Relaxed structures from a DFT study of these cases:
- the reaction Cr* + Hacac(g) → Cr(acac)* + H* (on O) at a top Cr atom (originally bonded to 5 O) on bare Cr2O3(01-12)
- a top Cr atom (originally bonded to 5 O) carrying 1 acac (the surface has 1 H on its O atoms) on bare Cr2O3(01-12)

They can include metastable forms and reference structures, such as a clean host or a free molecule. Learned potentials proposed many of the starting structures, and made any amorphous part.

A slab (C5Cr60H8O92), relaxed in r2SCAN+rVV10 with the first 40 atoms held:
165
Lattice="11.2224 0 0 0.7753 11.764 0 0 0 30" pbc="T T F"
O 6.699 0.381 6.001
O 8.781 2.297 6
O 2.366 2.734 6.001
O 4.447 4.649 6.001
O 9.254 5.087 6.001
O 11.336 7.002 6
O 4.92 7.439 6.001
O 7.002 9.354 6
O 11.809 9.793 6
O 2.668 11.708 6
Cr 8.528 0.431 6.454
Cr 0.94 1.505 6.454
Cr 4.194 2.784 6.455
Cr 7.828 3.858 6.454
Cr 11.083 5.137 6.454
Cr 3.494 6.21 6.454
Cr 6.749 7.489 6.454
Cr 10.383 8.564 6.454
Cr 2.415 9.842 6.454
Cr 6.048 10.916 6.454
O 10.481 0.625 7.013
O 4.371 0.895 7.015
O 6.147 2.977 7.014
O 11.26 3.249 7.014
O 1.813 5.33 7.013
O 6.926 5.601 7.015
O 8.702 7.683 7.013
O 2.592 7.954 7.014
O 4.368 10.035 7.013
O 9.481 10.307 7.014
Cr 6.224 1.165 7.738
Cr 9.699 2.325 7.737
Cr 1.89 3.519 7.738
Cr 5.364 4.678 7.737
Cr 8.779 5.871 7.738
Cr 1.031 7.031 7.737
Cr 4.445 8.223 7.737
Cr 7.92 9.383 7.737
Cr 11.334 10.577 7.737
Cr 3.585 11.736 7.737
O 8.145 1.103 8.207
O 1.711 1.551 8.207
O 3.811 3.456 8.206
O 8.6 3.903 8.207
O 10.7 5.808 8.208
O 4.265 6.255 8.206
O 6.366 8.16 8.207
O 11.155 8.608 8.206
O 2.031 10.514 8.206
O 6.821 10.96 8.206
O 5.559 1.511 9.572
O 10.353 1.959 9.572
O 1.229 3.868 9.576
O 6.02 4.308 9.571
O 8.116 6.216 9.578
O 1.679 6.668 9.579
O 3.779 8.572 9.571
O 8.573 9.014 9.571
O 10.668 10.923 9.571
O 4.239 11.369 9.571
Cr 8.822 0.726 10.003
Cr 1.028 1.917 10.007
Cr 4.487 3.078 10.002
Cr 7.916 4.261 10.003
Cr 11.378 5.433 10.004
Cr 3.577 6.618 10.002
Cr 7.041 7.784 10.003
Cr 10.47 8.97 10.003
Cr 2.708 10.14 10.002
Cr 6.136 11.322 10.003
O 1.126 0.086 10.69
O 2.902 2.167 10.693
O 8.015 2.436 10.692
O 9.791 4.52 10.694
O 3.682 4.79 10.693
O 5.455 6.87 10.69
O 10.565 7.142 10.697
O 1.122 9.227 10.693
O 6.236 9.494 10.69
O 8.011 11.576 10.69
Cr 3.001 0.342 11.38
Cr 6.427 1.523 11.38
Cr 9.893 2.69 11.379
Cr 2.105 3.87 11.399
Cr 5.553 5.039 11.378
Cr 8.984 6.228 11.383
Cr 1.21 7.408 11.397
Cr 4.649 8.583 11.376
Cr 8.113 9.75 11.377
Cr 11.537 10.937 11.379
O 4.899 0.292 11.811
O 9.69 0.739 11.81
O 0.565 2.65 11.815
O 5.35 3.087 11.806
O 7.454 4.992 11.812
O 1.024 5.448 11.816
O 3.116 7.355 11.802
O 7.913 7.795 11.81
O 10.008 9.702 11.806
O 3.58 10.152 11.805
O 2.318 0.71 13.175
O 7.105 1.143 13.175
O 9.203 3.05 13.176
O 2.759 3.513 13.2
O 4.868 5.4 13.17
O 9.667 5.849 13.189
O 0.55 7.752 13.216
O 5.332 8.212 13.171
O 7.429 10.11 13.177
O 0.993 10.564 13.173
Cr 9.026 1.079 13.647
Cr 4.663 3.431 13.644
Cr 8.101 4.607 13.634
Cr 0.391 5.795 13.613
Cr 3.772 6.975 13.625
Cr 7.243 8.154 13.638
Cr 10.674 9.325 13.646
Cr 2.914 10.509 13.635
Cr 6.325 11.686 13.648
Cr 1.233 2.3 13.661
O 2.207 6.068 14.336
O 7.318 6.328 14.343
O 3.01 8.693 14.331
O 10.875 1.365 14.369
O 4.768 1.62 14.374
O 6.544 3.7 14.356
O 0.419 3.998 14.376
O 9.103 8.398 14.374
O 4.768 10.761 14.367
O 9.878 11.034 14.366
Cr 3.085 0.746 14.929
Cr 6.72 1.817 14.923
Cr 9.978 3.093 14.926
Cr 5.632 5.428 14.924
Cr 9.182 6.506 14.912
Cr 4.941 8.874 14.931
Cr 8.204 10.155 14.928
Cr 11.83 11.235 14.928
Cr 1.421 7.845 15.028
Cr 2.351 4.202 15.063
O 8.549 1.868 15.383
O 2.124 2.286 15.398
O 4.235 4.204 15.385
O 9.003 4.661 15.398
O 4.694 7 15.358
O 6.778 8.918 15.386
O 11.575 9.377 15.367
O 2.439 11.272 15.381
O 7.248 11.713 15.384
O 11.087 6.554 15.463
H 11.432 5.972 16.167
O 1.824 4.869 16.856
O 1.992 7.585 16.851
H 3.67 9.381 17.068
H 3.604 3.068 17.621
C 3.014 7.411 17.566
H 4.983 8.297 17.703
C 2.71 4.973 17.789
C 3.933 8.586 17.779
C 3.274 6.18 18.197
C 3.172 3.69 18.409
H 2.306 3.152 18.801
H 3.778 9.008 18.777
H 4.068 6.142 18.931
H 3.902 3.844 19.202

A slab (C5Cr60H8O92), relaxed in r2SCAN+rVV10 with the first 40 atoms held:
165
Lattice="11.2224 0 0 0.7753 11.764 0 0 0 30" pbc="T T F"
O 6.699 0.381 6.001
O 8.781 2.297 6
O 2.366 2.734 6.001
O 4.447 4.649 6.001
O 9.254 5.087 6.001
O 11.336 7.002 6
O 4.92 7.439 6.001
O 7.002 9.354 6
O 11.809 9.793 6
O 2.668 11.708 6
Cr 8.528 0.431 6.454
Cr 0.94 1.505 6.454
Cr 4.194 2.784 6.455
Cr 7.828 3.858 6.454
Cr 11.083 5.137 6.454
Cr 3.494 6.21 6.454
Cr 6.749 7.489 6.454
Cr 10.383 8.564 6.454
Cr 2.415 9.842 6.454
Cr 6.048 10.916 6.454
O 10.481 0.625 7.013
O 4.371 0.895 7.015
O 6.147 2.977 7.014
O 11.26 3.249 7.014
O 1.813 5.33 7.013
O 6.926 5.601 7.015
O 8.702 7.683 7.013
O 2.592 7.954 7.014
O 4.368 10.035 7.013
O 9.481 10.307 7.014
Cr 6.224 1.165 7.738
Cr 9.699 2.325 7.737
Cr 1.89 3.519 7.738
Cr 5.364 4.678 7.737
Cr 8.779 5.871 7.738
Cr 1.031 7.031 7.737
Cr 4.445 8.223 7.737
Cr 7.92 9.383 7.737
Cr 11.334 10.577 7.737
Cr 3.585 11.736 7.737
O 8.145 1.102 8.206
O 1.711 1.549 8.207
O 3.81 3.456 8.206
O 8.6 3.902 8.206
O 10.7 5.806 8.207
O 4.264 6.256 8.209
O 6.367 8.161 8.208
O 11.155 8.611 8.206
O 2.032 10.514 8.206
O 6.821 10.96 8.207
O 5.558 1.513 9.573
O 10.354 1.957 9.57
O 1.226 3.867 9.575
O 6.016 4.313 9.574
O 8.116 6.219 9.574
O 1.688 6.66 9.564
O 3.785 8.574 9.578
O 8.579 9.015 9.574
O 10.668 10.923 9.578
O 4.242 11.372 9.574
Cr 8.823 0.727 10
Cr 1.028 1.917 10.003
Cr 4.486 3.084 10.001
Cr 7.915 4.269 9.999
Cr 11.383 5.44 10.008
Cr 3.571 6.625 10.011
Cr 7.046 7.785 10.004
Cr 10.476 8.964 10.007
Cr 2.709 10.136 9.995
Cr 6.141 11.32 10.003
O 1.129 0.087 10.693
O 2.9 2.17 10.688
O 8.014 2.438 10.686
O 9.79 4.52 10.689
O 3.677 4.792 10.692
O 5.458 6.873 10.694
O 10.56 7.137 10.672
O 1.127 9.233 10.69
O 6.248 9.497 10.699
O 8.015 11.577 10.694
Cr 3.004 0.35 11.369
Cr 6.427 1.528 11.37
Cr 9.891 2.697 11.369
Cr 2.089 3.889 11.384
Cr 5.545 5.05 11.381
Cr 8.992 6.23 11.386
Cr 1.2 7.403 11.401
Cr 4.662 8.569 11.394
Cr 8.129 9.745 11.381
Cr 11.538 10.928 11.376
O 4.898 0.297 11.81
O 9.692 0.739 11.807
O 0.562 2.652 11.811
O 5.353 3.091 11.809
O 7.446 5.001 11.803
O 1.022 5.452 11.827
O 3.118 7.366 11.828
O 7.918 7.798 11.811
O 10.032 9.68 11.836
O 3.592 10.156 11.799
O 0.514 7.748 13.126
O 2.317 0.701 13.188
O 7.1 1.152 13.171
O 9.191 3.061 13.159
O 2.778 3.464 13.167
O 4.842 5.406 13.176
O 9.663 5.855 13.189
O 5.337 8.207 13.188
O 7.435 10.114 13.176
O 1.011 10.559 13.175
Cr 9.012 1.103 13.622
Cr 1.221 2.3 13.646
Cr 4.685 3.438 13.64
Cr 8.096 4.628 13.62
Cr 7.244 8.151 13.636
Cr 2.936 10.517 13.575
Cr 6.337 11.685 13.636
Cr 0.433 5.897 13.689
Cr 3.715 6.972 13.687
Cr 10.748 9.255 13.654
O 10.868 1.395 14.338
O 6.54 3.699 14.348
O 2.256 5.951 14.328
O 7.294 6.333 14.329
O 4.773 10.77 14.339
O 9.876 11.045 14.329
O 4.757 1.617 14.364
O 0.439 3.995 14.376
O 9.135 8.414 14.385
O 3.038 8.747 14.405
Cr 3.127 0.737 14.924
Cr 6.724 1.819 14.923
Cr 9.969 3.133 14.903
Cr 2.393 4.169 14.904
Cr 5.633 5.441 14.913
Cr 9.185 6.511 14.906
Cr 8.221 10.153 14.916
Cr 11.728 11.301 14.862
Cr 4.977 8.888 14.977
O 8.551 1.88 15.371
O 2.138 2.254 15.392
O 4.227 4.204 15.393
O 8.97 4.658 15.382
O 4.7 6.997 15.387
O 6.829 8.908 15.402
O 2.391 11.183 15.413
O 7.254 11.714 15.38
O 11.001 6.47 15.496
O 11.649 9.472 15.482
H 11.427 7.309 15.724
Cr 2.218 9.302 15.999
O 4.065 9.353 16.845
O 1.917 7.624 16.902
H 3.005 4.908 17.452
H 1.27 5.368 17.544
H 6.558 8.884 17.641
C 2.662 6.971 17.69
C 4.487 8.617 17.846
C 2.266 5.553 17.948
C 3.824 7.496 18.296
C 5.798 9.03 18.416
H 5.781 10.099 18.64
H 2.3 5.306 19.01
H 4.302 6.903 19.064
H 6.054 8.462 19.307

A slab (C5Cr60H8O92), relaxed in r2SCAN+rVV10 with the first 40 atoms held:
165
Lattice="11.2224 0 0 0.7753 11.764 0 0 0 30" pbc="T T F"
O 6.699 0.381 6.001
O 8.781 2.297 6
O 2.366 2.734 6.001
O 4.447 4.649 6.001
O 9.254 5.087 6.001
O 11.336 7.002 6
O 4.92 7.439 6.001
O 7.002 9.354 6
O 11.809 9.793 6
O 2.668 11.708 6
Cr 8.528 0.431 6.454
Cr 0.94 1.505 6.454
Cr 4.194 2.784 6.455
Cr 7.828 3.858 6.454
Cr 11.083 5.137 6.454
Cr 3.494 6.21 6.454
Cr 6.749 7.489 6.454
Cr 10.383 8.564 6.454
Cr 2.415 9.842 6.454
Cr 6.048 10.916 6.454
O 10.481 0.625 7.013
O 4.371 0.895 7.015
O 6.147 2.977 7.014
O 11.26 3.249 7.014
O 1.813 5.33 7.013
O 6.926 5.601 7.015
O 8.702 7.683 7.013
O 2.592 7.954 7.014
O 4.368 10.035 7.013
O 9.481 10.307 7.014
Cr 6.224 1.165 7.738
Cr 9.699 2.325 7.737
Cr 1.89 3.519 7.738
Cr 5.364 4.678 7.737
Cr 8.779 5.871 7.738
Cr 1.031 7.031 7.737
Cr 4.445 8.223 7.737
Cr 7.92 9.383 7.737
Cr 11.334 10.577 7.737
Cr 3.585 11.736 7.737
O 8.146 1.102 8.208
O 1.71 1.551 8.211
O 3.81 3.455 8.206
O 8.6 3.901 8.205
O 10.7 5.807 8.206
O 4.265 6.255 8.205
O 6.365 8.161 8.205
O 11.156 8.609 8.204
O 2.032 10.515 8.206
O 6.82 10.961 8.206
O 5.56 1.513 9.573
O 10.357 1.959 9.576
O 1.235 3.864 9.587
O 6.018 4.307 9.57
O 8.112 6.218 9.569
O 1.682 6.664 9.572
O 3.778 8.573 9.57
O 8.573 9.014 9.569
O 10.669 10.925 9.572
O 4.238 11.37 9.577
Cr 8.825 0.728 10.004
Cr 1.034 1.917 10.009
Cr 4.486 3.079 10.003
Cr 7.916 4.266 10
Cr 11.382 5.432 10.006
Cr 3.576 6.618 10.001
Cr 7.041 7.784 10.001
Cr 10.47 8.968 10.001
Cr 2.705 10.137 10.002
Cr 6.138 11.323 10.002
O 1.127 0.088 10.695
O 2.904 2.166 10.705
O 8.017 2.438 10.691
O 9.79 4.518 10.689
O 3.679 4.789 10.695
O 5.455 6.872 10.688
O 10.566 7.141 10.689
O 1.121 9.227 10.691
O 6.236 9.497 10.689
O 8.013 11.579 10.689
Cr 2.999 0.339 11.383
Cr 6.43 1.527 11.377
Cr 9.887 2.694 11.381
Cr 2.108 3.879 11.413
Cr 5.552 5.043 11.375
Cr 8.983 6.23 11.378
Cr 1.21 7.401 11.395
Cr 4.649 8.582 11.376
Cr 8.114 9.749 11.375
Cr 11.535 10.934 11.377
O 4.9 0.294 11.81
O 9.696 0.742 11.818
O 0.566 2.654 11.835
O 5.35 3.087 11.805
O 7.449 4.999 11.803
O 1.023 5.443 11.809
O 3.116 7.357 11.799
O 7.911 7.799 11.805
O 10.009 9.702 11.803
O 3.572 10.149 11.809
O 2.308 0.709 13.189
O 7.116 1.147 13.174
O 9.203 3.056 13.176
O 2.742 3.516 13.243
O 4.863 5.4 13.166
O 9.651 5.853 13.171
O 0.547 7.759 13.189
O 5.329 8.214 13.17
O 7.437 10.118 13.173
O 0.997 10.558 13.171
Cr 1.21 2.314 13.634
Cr 4.666 3.439 13.643
Cr 8.099 4.636 13.636
Cr 3.768 6.985 13.623
Cr 7.243 8.147 13.639
Cr 10.673 9.314 13.643
Cr 2.897 10.472 13.63
Cr 6.35 11.688 13.632
Cr 9.035 1.091 13.657
Cr 11.579 5.81 13.652
O 6.541 3.697 14.348
O 2.21 6.072 14.338
O 7.311 6.335 14.346
O 4.779 10.75 14.332
O 10.896 1.374 14.403
O 4.762 1.615 14.368
O 0.434 3.975 14.407
O 9.096 8.419 14.361
O 2.999 8.681 14.354
O 9.886 11.044 14.369
Cr 3.148 0.637 14.893
Cr 6.722 1.821 14.922
Cr 9.954 3.13 14.932
Cr 5.657 5.438 14.909
Cr 9.265 6.535 14.92
Cr 4.933 8.857 14.939
Cr 8.206 10.153 14.926
Cr 11.826 11.214 14.923
Cr 2.363 4.313 15.092
Cr 1.338 7.789 15.053
O 4.702 6.996 15.348
O 8.544 1.88 15.388
O 4.236 4.216 15.374
O 8.993 4.67 15.383
O 11.069 6.566 15.36
O 6.775 8.923 15.383
O 11.554 9.38 15.376
O 2.457 11.266 15.402
O 7.243 11.717 15.381
O 2.167 2.261 15.483
H 1.551 2.091 16.205
O 2.013 7.49 16.841
H 3.598 9.394 16.949
O 2.017 4.71 16.967
C 3.074 7.396 17.503
H 4.991 8.406 17.591
C 3.925 8.633 17.672
H 3.901 3.077 17.859
C 2.918 4.945 17.856
C 3.449 6.197 18.148
C 3.43 3.739 18.59
H 3.763 9.071 18.661
H 4.268 6.241 18.855
H 2.586 3.202 19.028
H 4.146 3.985 19.373
